Relaxed structures from a DFT study of the coincidence interface of Cu(001) with TiN(001)

They can include metastable forms and reference structures, such as a clean host or a free molecule. Learned potentials proposed many of the starting structures, and made any amorphous part.

A slab (Cu61N36Ti36), relaxed in r2SCAN with the first 18 atoms held:
133
Lattice="-7.5849 5.0566 0 -5.0566 -7.5849 0 0 0 28.6222" pbc="T T F"
Ti -5.481 -5.476 22.624
N -3.374 -5.055 22.624
Ti -8.009 -3.791 22.624
N -5.902 -3.369 22.624
Ti -3.795 -2.948 22.624
N -1.688 -2.527 22.624
Ti -10.537 -2.105 22.624
N -8.43 -1.684 22.624
Ti -6.324 -1.262 22.624
N -4.217 -0.841 22.624
Ti -2.11 -0.42 22.624
N -0.003 0.002 22.624
Ti -8.852 0.423 22.624
N -6.745 0.845 22.624
Ti -4.638 1.266 22.624
N -2.531 1.687 22.624
Ti -7.166 2.951 22.624
N -5.059 3.373 22.624
Cu -6.327 -5.481 7.275
Cu -3.794 -5.488 7.282
Cu -11.369 -2.955 7.29
Cu -8.859 -2.959 7.29
Cu -6.336 -2.949 7.282
Cu -3.795 -2.948 7.262
Cu -8.847 -0.423 7.275
Cu -6.328 -0.416 7.275
Cu -3.797 -0.407 7.282
Cu -1.264 -0.415 7.275
Cu -8.84 2.11 7.282
Cu -6.316 2.12 7.29
Cu -3.807 2.116 7.29
Cu -5.053 -6.753 9.01
Cu -7.585 -4.227 9.035
Cu -5.06 -4.215 8.997
Cu -10.101 -1.681 9.035
Cu -7.601 -1.69 9.01
Cu -5.062 -1.683 8.997
Cu -2.53 -1.681 8.997
Cu -10.113 0.843 8.997
Cu -5.075 0.842 9.035
Cu -7.575 0.851 9.01
Cu -2.537 0.857 9.01
Cu -7.59 3.388 9.035
Cu -5.059 3.373 9.039
Cu -6.274 -5.517 10.819
Cu -3.796 -5.473 10.797
Cu -8.843 -2.965 10.85
Cu -11.363 -2.939 10.85
Cu -6.32 -2.947 10.797
Cu -3.795 -2.948 10.775
Cu -6.364 -0.469 10.819
Cu -8.811 -0.37 10.819
Cu -3.794 -0.423 10.797
Cu -1.317 -0.379 10.819
Cu -8.855 2.108 10.797
Cu -6.333 2.126 10.85
Cu -3.813 2.099 10.85
Cu -7.457 -4.263 12.51
Cu -10.065 -1.553 12.51
Cu -5.11 0.714 12.51
Cu -7.718 3.424 12.51
Cu -4.987 -4.215 12.603
Cu -5.062 -1.756 12.603
Cu -2.603 -1.681 12.603
Cu -10.113 0.917 12.603
Cu -4.992 -6.805 12.742
Cu -7.652 -1.751 12.742
Cu -7.523 0.912 12.742
Cu -2.599 0.909 12.742
Cu -5.059 3.373 12.791
Cu -6.046 -5.402 14.4
Cu -3.795 -2.948 14.382
Cu -6.249 -0.698 14.4
Cu -1.545 -0.494 14.4
Cu -8.926 -0.142 14.4
Cu -8.324 -3.708 14.534
Cu -10.62 -2.42 14.534
Cu -4.555 1.581 14.534
Cu -6.852 2.868 14.534
N -5.485 -5.47 16.348
N -3.795 -2.948 16.329
N -6.317 -1.259 16.348
N -2.106 -0.426 16.348
N -8.858 0.419 16.348
Ti -5.054 -7.564 16.449
Ti -3.394 -5.07 16.4
N -8.011 -3.765 16.442
Ti -5.918 -3.349 16.4
N -10.563 -2.107 16.442
Ti -8.411 -1.69 16.449
Ti -4.196 -0.825 16.4
Ti -6.764 0.85 16.449
N -4.612 1.268 16.442
Ti -2.537 1.668 16.449
Ti -9.258 2.509 16.4
N -7.164 2.926 16.442
Ti -5.059 3.373 16.509
N -3.378 -5.05 18.43
N -5.898 -3.365 18.43
N -1.693 -2.53 18.43
N -4.213 -0.845 18.43
N -7.582 -5.9 18.46
Ti -5.484 -5.463 18.482
Ti -8 -3.783 18.513
Ti -3.795 -2.948 18.462
Ti -10.545 -2.096 18.513
N -8.428 -1.678 18.46
Ti -6.31 -1.26 18.482
Ti -2.107 -0.433 18.482
N -0.009 0.004 18.46
Ti -8.865 0.42 18.482
N -6.747 0.839 18.46
Ti -4.631 1.257 18.513
Ti -7.175 2.944 18.513
N -5.059 3.373 18.495
Ti -7.581 -5.9 20.564
N -5.48 -5.473 20.617
Ti -3.376 -5.048 20.558
N -8.006 -3.789 20.629
Ti -5.895 -3.367 20.558
N -3.795 -2.948 20.605
Ti -1.695 -2.529 20.558
N -10.539 -2.102 20.629
Ti -8.428 -1.677 20.564
N -6.321 -1.263 20.617
Ti -4.214 -0.848 20.558
N -2.11 -0.422 20.617
Ti -0.01 0.005 20.564
N -8.855 0.424 20.617
Ti -6.748 0.838 20.564
N -4.637 1.263 20.629
N -7.17 2.95 20.629
Ti -5.059 3.373 20.57

A slab (Cu62N36Ti36), relaxed in r2SCAN with the first 18 atoms held:
134
Lattice="-7.5849 5.0566 0 -5.0566 -7.5849 0 0 0 28.6222" pbc="T T F"
N -5.051 -7.578 22.624
N -7.579 -5.893 22.624
Ti -5.473 -5.471 22.624
N -3.366 -5.05 22.624
N -10.108 -4.207 22.624
Ti -8.001 -3.786 22.624
N -5.894 -3.365 22.624
Ti -3.787 -2.943 22.624
N -1.68 -2.522 22.624
Ti -10.529 -2.1 22.624
N -8.422 -1.679 22.624
Ti -6.315 -1.258 22.624
N -4.208 -0.836 22.624
Ti -2.101 -0.415 22.624
Ti -8.844 0.428 22.624
N -6.737 0.849 22.624
Ti -4.63 1.271 22.624
Ti -7.158 2.956 22.624
Cu -8.422 -4.631 7.188
Cu -5.899 -4.636 7.172
Cu -3.365 -4.625 7.182
Cu -10.954 -2.106 7.18
Cu -8.423 -2.105 7.182
Cu -5.888 -2.093 7.172
Cu -3.366 -2.098 7.188
Cu -8.419 0.433 7.18
Cu -5.884 0.433 7.196
Cu -3.366 0.428 7.205
Cu -0.847 0.423 7.196
Cu -8.418 2.955 7.196
Cu -5.898 2.958 7.196
Cu -7.156 -5.885 8.922
Cu -4.63 -5.89 8.914
Cu -9.679 -3.368 8.921
Cu -7.138 -3.358 8.912
Cu -4.65 -3.371 8.912
Cu -2.103 -0.852 8.941
Cu -9.686 -0.836 8.903
Cu -7.158 -0.839 8.914
Cu -4.631 -0.844 8.922
Cu -9.693 1.695 8.921
Cu -7.156 1.683 8.926
Cu -4.628 1.707 8.941
Cu -7.16 4.229 8.926
Cu -8.366 -4.592 10.729
Cu -3.384 -4.624 10.708
Cu -10.927 -2.085 10.704
Cu -8.404 -2.105 10.708
Cu -3.422 -2.137 10.729
Cu -8.446 0.413 10.704
Cu -5.89 0.403 10.721
Cu -3.366 0.428 10.703
Cu -0.841 0.453 10.721
Cu -8.402 2.933 10.733
Cu -5.914 2.979 10.733
Cu -5.893 -4.635 10.762
Cu -5.895 -2.094 10.762
Cu -2.143 -0.891 12.38
Cu -4.588 1.747 12.38
Cu -4.544 -5.88 12.52
Cu -9.615 -3.299 12.514
Cu -9.686 -0.836 12.536
Cu -7.244 -0.849 12.52
Cu -9.758 1.626 12.514
Cu -7.153 1.564 12.522
Cu -7.164 4.348 12.522
Cu -7.166 -5.933 12.628
Cu -4.703 -3.418 12.62
Cu -7.085 -3.311 12.62
Cu -4.622 -0.796 12.628
Cu -8.416 2.943 14.031
Cu -5.9 2.97 14.031
Cu -8.324 -4.407 14.348
Cu -3.464 -2.322 14.348
Cu -10.76 -2.066 14.366
Cu -8.613 0.394 14.366
Cu -5.738 -5.388 14.477
Cu -6.05 -1.341 14.477
Cu -2.18 -0.065 14.538
Cu -4.552 0.921 14.538
N -8.02 -3.79 16.336
N -3.768 -2.939 16.336
N -10.534 -2.094 16.342
N -8.838 0.421 16.342
N -5.468 -5.452 16.397
Ti -3.369 -5.022 16.39
Ti -10.115 -4.203 16.439
Ti -5.894 -3.365 16.411
Ti -8.419 -1.707 16.39
N -6.319 -1.277 16.397
Ti -6.737 0.902 16.417
Ti -9.258 2.531 16.439
N -7.158 2.956 16.404
Ti -7.58 5.01 16.417
Ti -7.591 -5.876 16.485
Ti -4.197 -0.853 16.485
N -2.099 -0.391 16.466
N -4.632 1.246 16.466
N -5.894 -3.365 18.432
N -12.631 -2.52 18.444
N -8.425 -1.678 18.42
N -10.948 0.005 18.42
N -6.742 0.848 18.444
N -7.577 -5.888 18.482
Ti -5.462 -5.468 18.482
N -10.11 -4.203 18.465
Ti -8.005 -3.779 18.495
Ti -3.783 -2.95 18.495
Ti -10.531 -2.091 18.468
Ti -6.326 -1.261 18.482
N -4.211 -0.842 18.482
Ti -2.092 -0.41 18.515
Ti -8.841 0.418 18.468
Ti -4.64 1.266 18.515
N -9.263 2.531 18.465
Ti -7.158 2.956 18.509
Ti -7.578 -5.881 20.567
N -5.469 -5.472 20.617
Ti -10.106 -4.199 20.564
N -8.001 -3.782 20.621
Ti -5.894 -3.365 20.558
N -3.787 -2.947 20.621
Ti -12.627 -2.523 20.563
N -10.528 -2.096 20.61
Ti -8.425 -1.682 20.554
N -6.319 -1.257 20.617
Ti -4.21 -0.848 20.567
N -2.1 -0.414 20.632
Ti -10.947 0.009 20.554
N -8.844 0.423 20.61
Ti -6.745 0.851 20.563
N -4.632 1.269 20.632
Ti -9.267 2.527 20.564
N -7.158 2.956 20.631

A slab (Cu63N36Ti36), relaxed in r2SCAN with the first 18 atoms held:
135
Lattice="-7.5849 5.0566 0 -5.0566 -7.5849 0 0 0 28.6222" pbc="T T F"
Ti -5.48 -5.479 22.624
N -3.373 -5.058 22.624
Ti -8.008 -3.794 22.624
N -5.901 -3.372 22.624
Ti -3.794 -2.951 22.624
N -1.687 -2.53 22.624
Ti -10.536 -2.108 22.624
N -8.429 -1.687 22.624
Ti -6.322 -1.265 22.624
N -4.215 -0.844 22.624
Ti -2.109 -0.423 22.624
N -0.002 -0.001 22.624
Ti -8.851 0.42 22.624
N -6.744 0.841 22.624
Ti -4.637 1.263 22.624
N -2.53 1.684 22.624
Ti -7.165 2.948 22.624
N -5.058 3.37 22.624
Cu -8.055 -5.116 7.103
Cu -5.535 -5.123 7.09
Cu -10.589 -2.592 7.092
Cu -8.062 -2.594 7.092
Cu -5.533 -2.583 7.09
Cu -3.005 -2.581 7.082
Cu -10.588 -0.065 7.088
Cu -8.055 -0.057 7.083
Cu -5.527 -0.06 7.094
Cu -2.994 -0.06 7.098
Cu -0.476 -0.059 7.104
Cu -8.05 2.472 7.087
Cu -5.527 2.465 7.102
Cu -6.796 -6.384 8.842
Cu -4.263 -6.384 8.823
Cu -9.327 -3.852 8.826
Cu -4.265 -3.852 8.812
Cu -6.785 -3.845 8.824
Cu -9.313 -1.318 8.821
Cu -6.807 -1.321 8.829
Cu -4.267 -1.321 8.819
Cu -1.735 -1.342 8.834
Cu -9.324 1.216 8.812
Cu -6.799 1.199 8.82
Cu -4.257 1.199 8.835
Cu -6.797 3.732 8.838
Cu -8.048 -5.083 10.632
Cu -5.506 -5.111 10.612
Cu -10.576 -2.57 10.617
Cu -8.065 -2.597 10.634
Cu -5.518 -2.571 10.623
Cu -3.03 -2.601 10.639
Cu -5.545 -0.06 10.625
Cu -3.002 -0.099 10.632
Cu -0.481 -0.077 10.638
Cu -10.566 -0.044 10.61
Cu -8.077 -0.021 10.639
Cu -5.536 2.444 10.616
Cu -8.058 2.44 10.657
Cu -6.854 -1.285 12.334
Cu -4.241 1.177 12.324
Cu -6.748 3.705 12.345
Cu -6.776 -6.366 12.369
Cu -4.242 -3.891 12.442
Cu -9.393 -3.841 12.444
Cu -6.667 -3.816 12.448
Cu -1.797 -1.436 12.445
Cu -11.792 -1.271 12.407
Cu -9.35 -1.266 12.454
Cu -4.352 -1.331 12.541
Cu -9.367 1.229 12.494
Cu -6.766 1.18 12.616
Cu -0.435 -0.103 13.885
Cu -8.018 -5.095 13.986
Cu -8.05 -2.586 14.023
Cu -2.883 -0.149 14.216
Cu -5.449 -5.226 14.324
Cu -10.604 -2.381 14.333
Cu -8.3 0.075 14.325
Cu -3.817 -2.727 14.452
Cu -6.01 -1.165 14.507
Cu -5.008 1.2 14.527
Cu -7.098 2.732 14.488
N -5.473 -5.464 16.347
N -8.849 0.406 16.316
Ti -10.049 -4.218 16.424
N -8.007 -3.794 16.399
Ti -5.961 -3.378 16.407
N -3.773 -2.951 16.384
Ti -1.69 -2.505 16.408
N -10.539 -2.113 16.35
Ti -8.445 -1.697 16.429
N -6.301 -1.268 16.448
N -2.126 -0.413 16.363
Ti -10.934 0.005 16.396
Ti -0.001 -0.001 16.399
Ti -2.52 1.666 16.419
N -7.178 2.937 16.426
Ti -4.2 -0.831 16.471
Ti -6.772 0.833 16.471
N -4.659 1.263 16.463
N -5.055 -7.583 18.443
N -3.373 -5.057 18.419
N -10.112 -4.213 18.447
N -5.9 -3.378 18.44
N -1.689 -2.529 18.429
N -7.582 -5.9 18.456
Ti -5.472 -5.477 18.471
Ti -8.001 -3.796 18.505
Ti -3.797 -2.955 18.475
Ti -10.543 -2.111 18.483
N -8.434 -1.689 18.459
Ti -6.322 -1.274 18.506
N -4.212 -0.846 18.477
Ti -2.099 -0.417 18.5
Ti -8.856 0.418 18.488
N -6.75 0.843 18.477
Ti -4.643 1.265 18.509
Ti -7.166 2.957 18.489
Ti -5.059 -7.582 20.563
N -5.475 -5.478 20.61
Ti -10.111 -4.207 20.564
N -8.007 -3.795 20.63
Ti -5.903 -3.378 20.562
N -3.795 -2.954 20.615
Ti -1.688 -2.528 20.558
N -10.539 -2.107 20.613
Ti -8.436 -1.685 20.563
N -6.322 -1.267 20.627
Ti -4.207 -0.847 20.567
N -2.105 -0.423 20.624
Ti -10.954 -0.004 20.551
N -8.854 0.421 20.619
Ti -6.755 0.84 20.567
N -4.638 1.264 20.63
Ti -2.521 1.68 20.565
N -7.164 2.95 20.619

A slab (Cu64N36Ti36), relaxed in r2SCAN with the first 18 atoms held:
136
Lattice="-7.5849 5.0566 0 -5.0566 -7.5849 0 0 0 28.6222" pbc="T T F"
Ti -5.481 -5.479 22.624
N -3.374 -5.057 22.624
Ti -8.01 -3.793 22.624
N -5.903 -3.372 22.624
Ti -3.796 -2.95 22.624
N -1.689 -2.529 22.624
Ti -10.538 -2.108 22.624
N -8.431 -1.686 22.624
Ti -6.324 -1.265 22.624
N -4.217 -0.844 22.624
Ti -2.11 -0.422 22.624
N -0.003 -0.001 22.624
Ti -8.852 0.421 22.624
N -6.745 0.842 22.624
Ti -4.639 1.263 22.624
N -2.532 1.685 22.624
Ti -7.167 2.949 22.624
N -5.06 3.37 22.624
Cu -6.318 -5.899 7.004
Cu -8.847 -3.373 7.004
Cu -6.322 -3.368 7.019
Cu -3.797 -3.368 7.013
Cu -11.377 -0.845 7.008
Cu -8.847 -0.841 7.011
Cu -6.323 -0.847 7.013
Cu -3.797 -0.848 7.019
Cu -1.273 -0.842 7.004
Cu -8.857 1.682 7.011
Cu -6.327 1.686 7.008
Cu -3.802 1.684 7.004
Cu -6.324 4.213 6.999
Cu -5.056 -7.173 8.731
Cu -7.59 -4.646 8.739
Cu -5.059 -4.639 8.743
Cu -10.109 -2.113 8.739
Cu -10.121 0.415 8.74
Cu -7.584 0.427 8.74
Cu -5.061 0.423 8.743
Cu -2.529 0.431 8.739
Cu -7.595 2.954 8.739
Cu -5.064 2.958 8.731
Cu -7.597 -2.109 8.751
Cu -5.06 -2.108 8.751
Cu -2.523 -2.106 8.751
Cu -6.304 -5.913 10.545
Cu -8.864 -3.397 10.55
Cu -6.346 -3.391 10.541
Cu -3.794 -3.381 10.532
Cu -11.38 -0.878 10.538
Cu -6.326 -0.835 10.532
Cu -3.774 -0.825 10.541
Cu -1.256 -0.819 10.55
Cu -6.325 1.719 10.538
Cu -3.816 1.698 10.545
Cu -8.853 -0.823 10.551
Cu -8.852 1.664 10.551
Cu -6.324 4.213 10.554
Cu -7.651 -4.702 12.34
Cu -5.032 -4.686 12.286
Cu -10.08 -2.137 12.283
Cu -7.59 -2.102 12.326
Cu -5.06 -2.108 12.273
Cu -2.53 -2.114 12.326
Cu -5.088 0.471 12.286
Cu -2.469 0.487 12.34
Cu -7.625 2.978 12.283
Cu -10.193 0.402 12.377
Cu -7.512 0.439 12.377
Cu -4.983 -7.183 12.531
Cu -5.137 2.967 12.531
Cu -6.288 -3.438 13.847
Cu -3.832 -0.777 13.847
Cu -8.838 -0.834 13.971
Cu -8.867 1.675 13.971
Cu -8.711 -3.504 14.222
Cu -1.409 -0.711 14.222
Cu -3.834 -3.244 14.298
Cu -6.286 -0.972 14.298
Cu -5.366 -5.67 14.455
Cu -10.876 -2.189 14.498
Cu -4.754 1.454 14.455
Cu -6.829 3.031 14.498
N -8.028 -3.787 16.344
N -2.092 -0.429 16.344
N -5.494 -5.492 16.409
Ti -5.903 -3.378 16.392
N -3.797 -2.963 16.359
Ti -1.708 -2.52 16.41
N -10.559 -2.107 16.447
Ti -8.412 -1.696 16.41
N -6.323 -1.252 16.359
Ti -4.216 -0.837 16.392
Ti -10.89 0.001 16.416
N -8.852 0.421 16.401
Ti -6.815 0.84 16.416
N -4.626 1.277 16.409
Ti -2.532 1.685 16.41
N -7.146 2.948 16.447
Ti -10.093 -4.209 16.462
Ti -0.027 -0.006 16.462
N -3.372 -5.054 18.443
N -5.901 -3.372 18.438
N -4.219 -0.843 18.438
N -6.748 0.839 18.443
N -2.532 1.685 18.427
Ti -5.477 -5.474 18.483
Ti -8.002 -3.788 18.493
Ti -3.803 -2.95 18.482
N -1.693 -2.53 18.452
Ti -10.539 -2.106 18.501
N -8.426 -1.685 18.452
Ti -6.317 -1.265 18.482
Ti -2.118 -0.427 18.493
N -0.009 0.001 18.474
Ti -8.852 0.421 18.504
Ti -4.642 1.258 18.483
Ti -7.165 2.947 18.501
N -5.055 3.368 18.474
N -5.48 -5.477 20.617
Ti -3.371 -5.052 20.563
Ti -10.109 -4.214 20.567
N -8.006 -3.795 20.621
Ti -5.903 -3.369 20.56
N -3.799 -2.95 20.613
Ti -1.695 -2.525 20.564
N -10.538 -2.106 20.625
Ti -8.424 -1.691 20.564
N -6.321 -1.265 20.613
Ti -4.216 -0.847 20.56
N -2.114 -0.421 20.621
Ti -0.011 -0.001 20.567
N -8.852 0.421 20.63
Ti -6.748 0.836 20.563
N -4.64 1.261 20.617
Ti -2.532 1.685 20.557
N -7.167 2.947 20.625

A slab (Cu65N36Ti36), relaxed in r2SCAN with the first 18 atoms held:
137
Lattice="-7.5849 5.0566 0 -5.0566 -7.5849 0 0 0 28.6222" pbc="T T F"
N -7.578 -5.897 22.624
Ti -5.471 -5.476 22.624
N -10.106 -4.212 22.624
Ti -7.999 -3.79 22.624
N -5.892 -3.369 22.624
Ti -3.785 -2.948 22.624
N -12.634 -2.526 22.624
Ti -10.527 -2.105 22.624
N -8.42 -1.684 22.624
Ti -6.314 -1.262 22.624
N -4.207 -0.841 22.624
Ti -2.1 -0.419 22.624
N -10.949 0.002 22.624
Ti -8.842 0.423 22.624
N -6.735 0.845 22.624
Ti -4.628 1.266 22.624
N -9.263 2.53 22.624
Ti -7.156 2.952 22.624
Cu -6.311 -5.475 6.925
Cu -3.787 -5.476 6.936
Cu -8.842 -2.953 6.919
Cu -11.365 -2.948 6.919
Cu -6.313 -2.946 6.936
Cu -3.785 -2.948 6.94
Cu -8.843 -0.417 6.925
Cu -6.313 -0.422 6.925
Cu -3.784 -0.42 6.936
Cu -1.259 -0.42 6.925
Cu -8.842 2.107 6.936
Cu -6.313 2.114 6.919
Cu -3.791 2.109 6.919
Cu -5.047 -6.756 8.655
Cu -10.106 -4.212 8.659
Cu -7.59 -4.217 8.66
Cu -5.062 -4.217 8.664
Cu -10.101 -1.696 8.66
Cu -7.593 -1.686 8.655
Cu -5.054 -1.671 8.664
Cu -2.508 -1.679 8.664
Cu -10.101 0.832 8.664
Cu -7.562 0.847 8.655
Cu -5.054 0.857 8.66
Cu -2.523 0.86 8.655
Cu -7.566 3.378 8.66
Cu -3.798 -5.522 10.447
Cu -6.359 -2.935 10.447
Cu -3.785 -2.948 10.41
Cu -3.773 -0.374 10.447
Cu -8.796 2.097 10.447
Cu -6.321 -5.493 10.46
Cu -11.348 -2.97 10.492
Cu -8.864 -2.969 10.492
Cu -8.825 -0.427 10.46
Cu -6.331 -0.412 10.46
Cu -1.249 -0.402 10.46
Cu -6.291 2.131 10.492
Cu -3.807 2.131 10.492
Cu -7.591 -4.225 12.229
Cu -5.041 -4.219 12.159
Cu -10.093 -1.697 12.229
Cu -5.056 -1.692 12.159
Cu -2.53 -1.677 12.159
Cu -10.099 0.853 12.159
Cu -5.063 0.858 12.229
Cu -7.565 3.386 12.229
Cu -5.058 -6.809 12.344
Cu -7.647 -1.675 12.344
Cu -7.509 0.836 12.344
Cu -2.513 0.914 12.344
Cu -10.106 -4.212 12.621
Cu -3.766 -5.373 13.814
Cu -6.21 -2.967 13.814
Cu -3.805 -0.523 13.814
Cu -8.945 2.129 13.814
Cu -6.205 -5.441 14.124
Cu -6.279 -0.528 14.124
Cu -1.366 -0.454 14.124
Cu -8.877 -0.311 14.124
Cu -3.785 -2.948 14.315
Cu -8.321 -3.937 14.481
Cu -10.381 -2.427 14.481
Cu -4.774 1.588 14.481
Cu -6.834 3.098 14.481
Ti -5.05 -7.521 16.413
N -5.481 -5.478 16.373
N -8.014 -3.783 16.433
Ti -5.893 -3.413 16.383
N -3.785 -2.948 16.36
Ti -1.678 -2.482 16.383
N -10.535 -2.12 16.433
Ti -8.359 -1.683 16.413
N -6.316 -1.252 16.373
Ti -4.251 -0.84 16.383
N -2.089 -0.417 16.373
Ti -10.905 0.002 16.383
N -8.84 0.413 16.373
Ti -6.797 0.845 16.413
N -4.621 1.281 16.433
Ti -2.521 1.626 16.413
N -7.142 2.944 16.433
Ti -10.106 -4.212 16.492
N -5.052 -7.577 18.446
N -7.575 -5.903 18.446
N -5.888 -3.372 18.438
N -1.683 -2.523 18.438
N -8.415 -1.681 18.446
N -4.21 -0.845 18.438
N -10.946 0.006 18.438
N -6.741 0.842 18.446
Ti -5.465 -5.47 18.49
N -10.106 -4.212 18.491
Ti -7.99 -3.796 18.496
Ti -3.785 -2.948 18.475
Ti -10.522 -2.096 18.496
Ti -6.307 -1.268 18.49
Ti -2.106 -0.426 18.49
Ti -8.848 0.429 18.49
Ti -4.634 1.257 18.496
Ti -7.165 2.957 18.496
Ti -5.054 -7.577 20.564
Ti -7.573 -5.903 20.564
N -5.468 -5.475 20.621
Ti -10.106 -4.212 20.569
N -7.996 -3.792 20.623
Ti -5.887 -3.373 20.562
N -3.785 -2.948 20.608
Ti -1.683 -2.522 20.562
N -10.526 -2.102 20.623
Ti -8.415 -1.679 20.564
N -6.312 -1.265 20.621
Ti -4.211 -0.846 20.562
N -2.102 -0.421 20.621
Ti -10.945 0.007 20.562
N -8.843 0.426 20.621
Ti -6.741 0.84 20.564
N -4.63 1.263 20.623
N -7.159 2.953 20.623

A slab (Cu65N36Ti36), relaxed in r2SCAN with the first 18 atoms held:
137
Lattice="-7.5849 5.0566 0 -5.0566 -7.5849 0 0 0 28.6222" pbc="T T F"
Ti -5.476 -5.479 22.624
Ti -8.004 -3.793 22.624
N -5.897 -3.372 22.624
Ti -3.79 -2.95 22.624
Ti -10.533 -2.108 22.624
N -8.426 -1.686 22.624
Ti -6.319 -1.265 22.624
N -4.212 -0.843 22.624
Ti -2.105 -0.422 22.624
N -10.954 -0.001 22.624
Ti -8.847 0.421 22.624
N -6.74 0.842 22.624
Ti -4.633 1.263 22.624
N -2.526 1.685 22.624
N -9.268 2.528 22.624
Ti -7.162 2.949 22.624
N -5.055 3.37 22.624
N -7.583 5.056 22.624
Cu -5.481 -5.059 6.876
Cu -8.003 -5.049 6.876
Cu -10.527 -2.527 6.876
Cu -8.005 -2.537 6.876
Cu -5.476 -2.533 6.871
Cu -2.947 -2.525 6.907
Cu -10.528 0.003 6.896
Cu -8.01 -0.003 6.893
Cu -5.476 -0.001 6.866
Cu -2.942 0.001 6.893
Cu -0.424 -0.004 6.896
Cu -8.005 2.524 6.907
Cu -5.476 2.531 6.871
Cu -6.747 -6.296 8.622
Cu -9.265 -3.802 8.624
Cu -6.743 -3.784 8.624
Cu -4.234 -3.794 8.615
Cu -11.797 -1.265 8.598
Cu -9.261 -1.29 8.622
Cu -6.736 -1.279 8.604
Cu -4.234 -1.25 8.609
Cu -1.683 -1.261 8.64
Cu -6.718 1.249 8.609
Cu -9.269 1.26 8.64
Cu -4.216 1.278 8.604
Cu -6.718 3.793 8.615
Cu -5.483 -5.03 10.436
Cu -10.526 -2.556 10.436
Cu -5.501 -2.493 10.446
Cu -3.013 -2.526 10.391
Cu -10.558 -0.046 10.389
Cu -7.958 -0.043 10.375
Cu -2.994 0.042 10.375
Cu -0.394 0.045 10.389
Cu -7.939 2.525 10.391
Cu -5.451 2.492 10.446
Cu -8.001 -5.023 10.468
Cu -8.007 -2.563 10.468
Cu -5.476 -0.001 10.46
Cu -1.748 -1.203 11.976
Cu -9.204 1.202 11.976
Cu -6.719 -6.287 12.239
Cu -4.23 -3.763 12.197
Cu -11.797 -1.265 12.25
Cu -9.289 -1.299 12.239
Cu -6.791 -1.21 12.223
Cu -4.161 1.208 12.223
Cu -6.722 3.762 12.197
Cu -9.353 -3.834 12.334
Cu -6.656 -3.753 12.334
Cu -4.312 -1.299 12.428
Cu -6.64 1.298 12.428
Cu -0.459 -0.156 13.785
Cu -10.493 0.155 13.785
Cu -7.958 -5.07 13.92
Cu -8.051 -2.516 13.92
Cu -9.268 2.528 13.863
Cu -2.866 -0.208 14.072
Cu -8.086 0.207 14.072
Cu -5.385 -5.25 14.281
Cu -10.624 -2.336 14.281
Cu -4.045 -2.8 14.459
Cu -6.01 -1.175 14.471
Cu -4.942 1.174 14.471
Cu -6.907 2.799 14.459
N -5.478 -5.472 16.348
N -10.531 -2.114 16.348
Ti -10.035 -4.207 16.404
N -8.004 -3.793 16.392
Ti -5.973 -3.379 16.404
N -3.794 -2.94 16.427
Ti -8.443 -1.654 16.392
N -6.306 -1.262 16.436
N -2.119 -0.411 16.39
Ti -10.947 0.006 16.386
Ti -0.005 -0.007 16.386
N -8.833 0.41 16.39
N -4.646 1.261 16.436
Ti -2.509 1.653 16.392
Ti -9.268 2.528 16.403
N -7.158 2.938 16.427
Ti -4.183 -0.837 16.45
Ti -6.769 0.836 16.45
N -7.579 -5.9 18.445
N -3.374 -5.058 18.436
N -10.107 -4.211 18.439
N -5.901 -3.375 18.439
N -12.635 -2.528 18.436
N -8.43 -1.686 18.445
N -9.268 2.528 18.448
Ti -5.475 -5.479 18.475
Ti -8.004 -3.793 18.498
Ti -3.796 -2.956 18.484
Ti -10.534 -2.107 18.475
Ti -6.322 -1.27 18.493
N -4.21 -0.845 18.468
Ti -2.096 -0.422 18.504
Ti -8.856 0.42 18.504
N -6.742 0.844 18.468
Ti -4.63 1.269 18.493
Ti -7.156 2.955 18.484
Ti -5.056 -7.582 20.56
Ti -7.577 -5.902 20.564
N -5.473 -5.479 20.611
Ti -10.102 -4.208 20.563
N -8.004 -3.793 20.625
Ti -5.906 -3.378 20.563
N -3.794 -2.953 20.619
N -10.536 -2.107 20.611
Ti -8.432 -1.684 20.564
N -6.318 -1.266 20.623
Ti -4.205 -0.842 20.567
N -2.102 -0.423 20.626
Ti -10.953 -0.004 20.56
N -8.85 0.422 20.626
Ti -6.747 0.841 20.567
N -4.634 1.265 20.623
Ti -9.268 2.528 20.568
N -7.158 2.952 20.619
